Relaxed structures from a DFT study of the reaction O-AlMe(OiPr)* + H2O → O-Al(OH)(OiPr)* + CH4 (co-reactant's ligand exchange; following O-H* + AlMe2(OiPr) → O-AlMe(OiPr)* + CH4; the grafted Al is bonded to two O of the surface) on amorphous InGaZnO4 with 6.9 OH per nm²

They can include metastable forms and reference structures, such as a clean host or a free molecule. Learned potentials proposed many of the starting structures, and made any amorphous part.

A slab (AlC3Ga12H21In12O57Zn12), relaxed in r2SCAN+rVV10 with the first 49 atoms held:
118
Lattice="10.829 0 0 0.3179 10.7511 0 0 0 27.5" pbc="T T F"
H 6.159 1.301 6.038
H 9.985 6.903 6
O 6.706 1.677 6.732
H 1.832 8.44 6.737
O 10.09 6.826 6.95
O 8.868 9.608 7.05
H 6.772 5.285 7.134
O 2.513 8.651 7.381
H 3.297 10.146 7.561
Zn 3.717 7.121 7.902
Zn 6.086 3.032 8.03
O 6.423 4.947 7.963
O 2.601 5.678 8.016
In 7.698 0.346 8.124
Zn 0.766 6.134 8.088
Ga 9.493 8.29 8.071
O 3.888 10.652 8.162
O 5.386 7.717 8.442
O 4.489 2.702 9.114
O 0.259 7.92 9.051
O 1.716 3.176 9.243
Zn 1.709 9.127 9.236
Ga 4.83 9.322 9.173
O 7.258 2.042 9.269
In 2.622 1.39 9.402
H 9.552 5.044 9.396
O 10.501 5.272 9.447
O 8.415 7.617 9.45
O 6.345 10.305 9.376
In 3.377 4.463 9.578
In 6.727 6.307 9.645
O 9.246 10.39 9.787
O 0.994 0.127 9.881
O 3.435 8.628 10.243
In 5.629 1.426 10.6
O 8.09 4.944 10.619
O 4.987 5.459 10.582
Ga 10.218 0.599 10.681
O 9.913 2.411 10.734
Zn 8.079 2.971 10.749
In 10.23 7.105 10.838
In 7.68 9.351 10.783
In 0.573 3.853 10.89
O 3.678 0.929 11.12
O 2.184 5.177 11.183
Zn 4.381 7.154 11.381
O 6.286 7.765 11.385
O 6.467 2.804 11.964
Zn 2.419 8.978 11.968
O 0.55 8.518 11.886
O 6.558 0.057 11.98
O 1.535 2.33 12.102
O 10.394 5.54 12.199
Zn 5.671 4.559 12.287
Ga 8.675 4.99 12.43
O 9.962 0.33 12.529
O 8.746 8.315 12.498
Ga 2.883 1.196 12.883
O 3.334 7.341 12.913
Ga 7.079 7.542 13.054
Ga 10.28 9.329 13.126
O 8.912 3.304 13.165
O 7.169 5.717 13.202
In 2.346 5.443 13.252
O 3.03 10.123 13.328
In 10.751 2.164 13.431
In 6.515 1.23 13.615
O 4.296 4.64 13.688
O 4.435 1.676 13.896
Zn 4.084 8.654 14.191
O 6.006 8.34 14.288
O 0.977 4.079 14.427
O 1.601 1.366 14.506
O 1.193 6.667 14.595
Ga 4.732 3.26 14.802
O 10.71 9.575 14.903
O 6.611 2.895 15
Ga 8.395 3.403 14.957
O 7.738 10.689 15.032
H 1.685 7.323 15.129
Zn 1.821 10.333 15.261
O 9.695 2.139 15.422
O 9.063 5.097 15.355
Ga 10.983 5.389 15.528
H 5.872 5.952 15.486
Zn 9.188 0.326 15.735
O 2.85 8.722 15.73
Ga 6.897 9.187 15.688
In 1.363 2.653 16.137
O 8.181 7.921 16.138
O 3.548 3.243 16.269
O 6.225 5.592 16.311
Zn 10.104 8.441 16.433
Ga 7.956 6.134 16.466
H 3.372 8.825 16.537
H 3.715 3.98 16.868
O 10.664 6.725 16.94
O 5.577 9.525 16.888
O 1.33 0.749 17.042
O 0.506 4.277 17.129
H 5.477 10.467 17.054
O 9.896 10.143 17.426
H 0.585 0.504 17.607
H 6.837 3.493 17.587
H 8.399 2.794 18.083
O 8.674 5.438 18.119
H 9.213 10.116 18.101
Al 10.511 5.47 18.157
C 7.511 3.329 18.433
H 6.035 5.673 18.716
C 7.897 4.65 19.071
H 6.996 2.692 19.155
C 6.713 5.462 19.546
O 10.885 5.56 19.816
H 8.58 4.477 19.908
H 7.05 6.403 19.982
H 0.925 5.393 20.174
H 6.164 4.91 20.311
